Relaxed point defects in WZr3N6 (Ia-3)

Each is one defect in a periodic cell, named by the atoms that it adds and removes. Nearby atoms may have rearranged, and its site needn't be the most stable one. Unless it was free, the lattice is the bulk crystal's, which may come from another functional.

N in place of one Zr atom (N49W8Zr23, charge -3), loosely relaxed in r2SCAN:
80
Lattice="0 0 -9.9948 0 9.9948 0 9.9948 0 0" pbc="T T T"
Zr 7.496 0.567 -9.95
Zr 2.562 9.575 -9.954
Zr 2.558 4.557 -9.926
Zr 7.503 5.447 -9.89
Zr 0.275 7.367 -9.638
Zr 5.016 2.59 -9.544
N 8.873 8.98 -9.367
N 8.691 1.963 -8.866
N 6.537 3.867 -8.927
N 3.292 1.236 -8.81
N 1.116 3.39 -8.786
N 6.121 6.606 -8.767
N 3.971 8.464 -8.8
N 1.769 6.155 -8.745
N 7.848 8.9 -8.673
N 3.784 3.894 -8.386
N 8.826 6.251 -8.351
N 1.336 8.754 -8.351
N 6.165 1.226 -8.299
Zr 0.427 4.936 -7.463
Zr 5.359 4.975 -7.502
Zr 4.62 9.981 -7.49
W 2.431 2.318 -7.433
W 7.548 2.388 -7.436
W 2.378 7.538 -7.378
W 7.519 7.352 -7.22
N 1.256 1.163 -6.631
N 8.791 3.869 -6.632
N 6.212 8.818 -6.61
N 3.789 6.138 -6.539
N 8.26 1.259 -6.159
N 3.841 1.702 -6.199
N 6.123 3.417 -6.176
N 1.162 6.707 -6.164
N 1.594 3.804 -6.1
N 6.585 6.181 -6.053
N 8.771 8.113 -6.126
N 3.372 8.813 -6.121
Zr 9.958 2.468 -5.44
Zr 4.973 7.516 -5.383
Zr 2.531 0.441 -4.957
Zr 7.506 4.561 -4.969
Zr 2.528 5.379 -4.979
Zr 7.548 9.568 -5.018
Zr 5.02 2.547 -4.578
Zr 0.015 7.504 -4.493
N 6.713 1.239 -3.838
N 1.163 1.645 -3.78
N 8.888 3.373 -3.803
N 3.406 3.809 -3.849
N 8.358 6.22 -3.825
N 6.171 8.398 -3.787
N 1.72 8.791 -3.811
N 3.877 6.663 -3.729
N 3.834 1.141 -3.368
N 8.849 8.917 -3.39
N 6.227 3.878 -3.317
N 1.241 6.165 -3.305
Zr 5.461 0.006 -2.543
W 7.505 2.477 -2.463
Zr 4.585 4.972 -2.484
Zr 9.573 4.988 -2.534
W 2.591 7.518 -2.51
Zr 0.436 9.985 -2.481
W 2.455 2.487 -2.424
W 7.491 7.471 -2.369
N 8.83 1.233 -1.692
N 1.239 3.838 -1.709
N 6.251 6.19 -1.678
N 3.835 8.85 -1.663
N 6.179 1.718 -1.227
N 3.857 3.324 -1.223
N 8.37 3.857 -1.167
N 8.874 6.727 -1.212
N 1.226 8.377 -1.209
N 6.695 8.822 -1.152
N 1.703 1.235 -1.143
N 3.391 6.208 -1.1
Zr 9.984 2.555 -0.401
Zr 5.025 7.524 -0.353

N in place of one Zr atom (N49W8Zr23, charge -5), loosely relaxed in r2SCAN:
80
Lattice="0 0 -9.9948 0 9.9948 0 9.9948 0 0" pbc="T T T"
Zr 7.461 0.554 -9.969
Zr 2.533 4.58 -9.915
Zr 7.5 5.418 -9.88
Zr 2.529 9.567 -9.9
N 9.128 9.367 -9.686
Zr 4.987 2.569 -9.522
Zr 0.016 7.488 -9.511
N 8.644 2.066 -8.887
N 6.524 3.839 -8.901
N 3.305 1.227 -8.797
N 1.125 3.358 -8.771
N 1.717 6.184 -8.782
N 6.125 6.609 -8.792
N 3.969 8.451 -8.797
N 8.349 8.809 -8.715
N 3.773 3.906 -8.391
N 6.177 1.166 -8.302
N 8.82 6.095 -8.345
N 1.371 8.781 -8.286
Zr 0.422 4.949 -7.486
Zr 5.384 5.016 -7.501
W 7.558 7.644 -7.46
Zr 4.584 9.987 -7.477
W 2.392 2.351 -7.38
W 7.549 2.407 -7.443
W 2.374 7.521 -7.389
N 1.246 1.148 -6.609
N 8.794 3.858 -6.601
N 6.23 8.87 -6.632
N 3.787 6.118 -6.549
N 3.835 1.685 -6.176
N 6.112 3.412 -6.18
N 1.152 6.667 -6.164
N 8.277 1.26 -6.139
N 1.622 3.774 -6.111
N 6.609 6.221 -6.119
N 8.748 8.089 -6.051
N 3.375 8.789 -6.108
Zr 9.935 2.443 -5.42
Zr 5.019 7.449 -5.402
Zr 7.46 4.624 -5.033
Zr 2.524 5.399 -4.958
Zr 7.584 9.568 -5.021
Zr 2.507 0.414 -4.946
Zr 5.044 2.52 -4.576
Zr 9.99 7.509 -4.506
N 6.65 1.22 -3.862
N 1.125 1.597 -3.766
N 8.864 3.384 -3.791
N 3.336 3.767 -3.821
N 8.325 6.231 -3.781
N 3.908 6.59 -3.756
N 6.205 8.351 -3.762
N 1.722 8.778 -3.781
N 6.195 3.904 -3.368
N 8.851 8.906 -3.356
N 3.804 1.128 -3.332
N 1.224 6.13 -3.329
Zr 5.483 0.028 -2.528
W 7.564 2.551 -2.463
Zr 4.575 4.986 -2.503
Zr 9.59 5.026 -2.493
W 2.501 2.49 -2.43
W 7.452 7.44 -2.443
W 2.561 7.552 -2.411
Zr 0.434 9.95 -2.442
N 8.816 1.258 -1.749
N 1.205 3.816 -1.669
N 6.24 6.179 -1.683
N 3.818 8.848 -1.677
N 6.166 1.719 -1.223
N 3.829 3.29 -1.209
N 8.313 3.832 -1.176
N 8.874 6.672 -1.172
N 1.263 8.251 -1.173
N 1.674 1.192 -1.122
N 3.417 6.192 -1.097
N 6.655 8.83 -1.112
Zr 0.017 2.499 -0.401
Zr 5.04 7.528 -0.35

N in place of one Zr atom (N49W8Zr23, charge -2, atomic moments summing to 0.7 μB), loosely relaxed in r2SCAN:
80
Lattice="0 0 -9.9948 0 9.9948 0 9.9948 0 0" pbc="T T T"
Zr 2.562 9.572 -9.958
Zr 2.559 4.554 -9.938
Zr 7.513 5.446 -9.876
Zr 4.996 2.593 -9.557
Zr 0.311 7.334 -9.616
N 8.994 9.098 -9.304
N 8.682 1.97 -8.89
N 6.521 3.868 -8.936
N 3.284 1.237 -8.812
N 1.113 3.382 -8.785
N 1.77 6.14 -8.753
N 3.974 8.471 -8.802
N 6.138 6.626 -8.746
N 8.046 8.953 -8.621
N 3.772 3.891 -8.386
N 8.837 6.265 -8.359
N 6.167 1.192 -8.349
N 1.342 8.732 -8.347
Zr 0.415 4.928 -7.47
Zr 5.345 4.952 -7.508
Zr 4.606 9.994 -7.5
W 2.411 2.31 -7.431
W 7.564 2.385 -7.446
W 2.385 7.524 -7.351
W 7.439 7.349 -7.194
N 1.242 1.148 -6.635
N 8.781 3.846 -6.643
N 6.201 8.8 -6.63
N 3.787 6.135 -6.532
N 8.248 1.242 -6.174
N 3.836 1.7 -6.2
N 6.12 3.42 -6.179
N 1.157 6.7 -6.167
N 1.576 3.796 -6.095
N 8.744 8.087 -6.111
N 3.371 8.807 -6.118
N 6.579 6.17 -6.033
Zr 9.966 2.451 -5.447
Zr 4.941 7.518 -5.357
Zr 2.529 0.443 -4.954
Zr 7.503 4.551 -4.969
Zr 2.515 5.365 -4.965
Zr 7.554 9.554 -5.006
Zr 5.015 2.544 -4.583
Zr 0.011 7.511 -4.498
N 6.716 1.242 -3.847
N 1.161 1.644 -3.783
N 8.885 3.36 -3.808
N 3.413 3.809 -3.85
N 8.343 6.218 -3.809
N 6.165 8.401 -3.778
N 1.721 8.79 -3.806
N 3.868 6.651 -3.722
N 3.83 1.139 -3.37
N 8.853 8.924 -3.399
N 6.23 3.884 -3.323
N 1.231 6.162 -3.314
Zr 5.458 0.008 -2.545
W 7.527 2.505 -2.514
Zr 4.586 4.971 -2.476
Zr 9.578 4.997 -2.525
W 2.588 7.519 -2.495
Zr 0.436 9.982 -2.493
W 2.455 2.478 -2.424
W 7.502 7.448 -2.366
N 8.817 1.233 -1.69
N 1.237 3.837 -1.714
N 6.257 6.196 -1.672
N 3.835 8.844 -1.666
N 6.159 1.737 -1.247
N 3.852 3.324 -1.227
N 8.367 3.863 -1.173
N 8.883 6.733 -1.205
N 1.223 8.376 -1.203
N 1.702 1.233 -1.147
N 3.397 6.209 -1.097
N 6.712 8.843 -1.113
Zr 9.986 2.558 -0.413
Zr 5.027 7.531 -0.345
Zr 7.439 0.637 -0.032

N in place of one Zr atom (N49W8Zr23, charge -4, atomic moments summing to 0.7 μB), loosely relaxed in r2SCAN:
80
Lattice="0 0 -9.9948 0 9.9948 0 9.9948 0 0" pbc="T T T"
Zr 7.438 0.556 -9.956
Zr 2.531 4.579 -9.917
Zr 7.508 5.427 -9.881
Zr 2.522 9.573 -9.898
N 9.113 9.338 -9.664
Zr 4.988 2.57 -9.522
Zr 0.024 7.456 -9.495
N 8.656 2.029 -8.88
N 6.527 3.846 -8.915
N 3.302 1.225 -8.796
N 1.127 3.361 -8.773
N 1.723 6.189 -8.78
N 6.134 6.626 -8.805
N 3.951 8.446 -8.795
N 8.326 8.809 -8.75
N 3.783 3.916 -8.402
N 8.828 6.069 -8.359
N 6.176 1.169 -8.297
N 1.346 8.782 -8.268
Zr 4.578 0.002 -7.478
Zr 0.424 4.943 -7.484
Zr 5.385 5.009 -7.519
W 2.388 2.344 -7.38
W 7.562 2.402 -7.436
W 2.374 7.528 -7.403
W 7.513 7.578 -7.344
N 1.246 1.142 -6.62
N 8.795 3.849 -6.6
N 6.232 8.862 -6.633
N 3.805 6.114 -6.541
N 8.281 1.252 -6.152
N 3.829 1.683 -6.176
N 6.111 3.424 -6.182
N 1.16 6.669 -6.166
N 1.619 3.764 -6.104
N 6.643 6.231 -6.135
N 8.763 8.101 -6.109
N 3.386 8.791 -6.105
Zr 9.944 2.444 -5.413
Zr 4.985 7.457 -5.39
Zr 7.471 4.6 -5.015
Zr 2.53 5.393 -4.964
Zr 7.569 9.595 -4.993
Zr 2.516 0.414 -4.933
Zr 5.039 2.527 -4.578
Zr 0.035 7.504 -4.501
N 6.643 1.221 -3.87
N 1.123 1.589 -3.772
N 8.861 3.385 -3.79
N 3.327 3.762 -3.816
N 8.337 6.241 -3.805
N 3.909 6.589 -3.756
N 6.201 8.362 -3.766
N 1.721 8.772 -3.783
N 6.194 3.904 -3.366
N 8.859 8.921 -3.397
N 3.805 1.133 -3.324
N 1.223 6.13 -3.336
Zr 5.483 0.038 -2.526
Zr 4.573 4.986 -2.511
Zr 9.592 5.036 -2.502
Zr 0.435 9.966 -2.46
W 2.509 2.503 -2.422
W 7.574 2.556 -2.44
W 7.446 7.441 -2.443
W 2.562 7.559 -2.385
N 8.809 1.258 -1.749
N 1.205 3.82 -1.671
N 6.241 6.19 -1.702
N 3.814 8.852 -1.671
N 6.161 1.72 -1.223
N 3.826 3.289 -1.211
N 8.319 3.835 -1.179
N 8.873 6.691 -1.184
N 1.26 8.245 -1.168
N 1.657 1.192 -1.117
N 3.417 6.197 -1.099
N 6.664 8.831 -1.115
Zr 0.021 2.509 -0.401
Zr 5.039 7.531 -0.349

W in place of one Zr atom (N48W9Zr23, charge +1, atomic moments summing to 0.9 μB), loosely relaxed in r2SCAN:
80
Lattice="0 0 -9.9948 0 9.9948 0 9.9948 0 0" pbc="T T T"
Zr 7.548 0.428 -9.953
Zr 2.517 9.595 -9.987
Zr 4.995 2.466 -9.61
Zr 9.956 7.531 -9.541
N 3.392 1.202 -8.87
N 9.067 1.397 -8.782
N 1.138 3.371 -8.8
N 6.664 3.799 -8.807
N 1.662 6.229 -8.829
N 6.12 6.68 -8.792
N 3.812 8.318 -8.763
N 8.376 8.802 -8.762
N 6.255 1.166 -8.332
N 3.767 3.843 -8.342
N 8.757 6.144 -8.336
N 1.145 8.874 -8.233
W 7.366 7.421 -7.61
W 9.606 0.019 -7.483
W 2.529 2.567 -7.491
Zr 0.395 4.995 -7.509
Zr 5.378 5.024 -7.476
W 2.457 7.476 -7.523
Zr 4.592 9.987 -7.491
W 7.341 2.594 -7.394
N 1.132 1.09 -6.725
N 8.752 3.839 -6.65
N 6.256 8.838 -6.655
N 3.78 6.145 -6.628
N 8.369 1.185 -6.233
N 3.804 1.682 -6.232
N 6.111 3.321 -6.199
N 1.657 3.755 -6.171
N 6.678 6.193 -6.187
N 1.134 6.625 -6.201
N 9.065 8.588 -6.211
N 3.395 8.805 -6.118
Zr 9.95 2.464 -5.462
Zr 4.984 7.528 -5.399
Zr 2.495 0.398 -5.022
Zr 2.516 5.415 -5.001
Zr 7.548 9.56 -5.049
Zr 7.517 4.614 -4.931
Zr 9.979 7.487 -4.606
Zr 4.918 2.506 -4.535
N 3.357 3.802 -3.869
N 8.407 6.196 -3.89
N 6.714 1.203 -3.849
N 1.147 1.653 -3.809
N 8.847 3.32 -3.784
N 3.826 6.677 -3.776
N 6.163 8.351 -3.777
N 1.683 8.777 -3.819
N 3.799 1.117 -3.405
N 6.203 3.826 -3.342
N 1.22 6.163 -3.293
N 8.788 8.835 -3.336
W 7.489 2.397 -2.571
W 2.406 2.496 -2.49
Zr 4.583 4.995 -2.494
Zr 9.547 4.989 -2.489
W 2.408 7.47 -2.539
Zr 0.42 9.987 -2.494
Zr 5.385 9.992 -2.502
W 7.483 7.591 -2.438
N 8.792 1.157 -1.654
N 1.222 3.835 -1.707
N 6.206 6.159 -1.65
N 3.81 8.895 -1.583
N 1.689 1.222 -1.185
N 6.163 1.634 -1.217
N 3.841 3.34 -1.217
N 8.844 6.669 -1.21
N 1.147 8.362 -1.183
N 8.405 3.802 -1.103
N 3.346 6.21 -1.13
N 6.71 8.784 -1.147
Zr 4.914 7.499 -0.456
Zr 9.984 2.508 -0.393
Zr 7.509 5.387 -0.065
Zr 2.511 4.578 -0.028
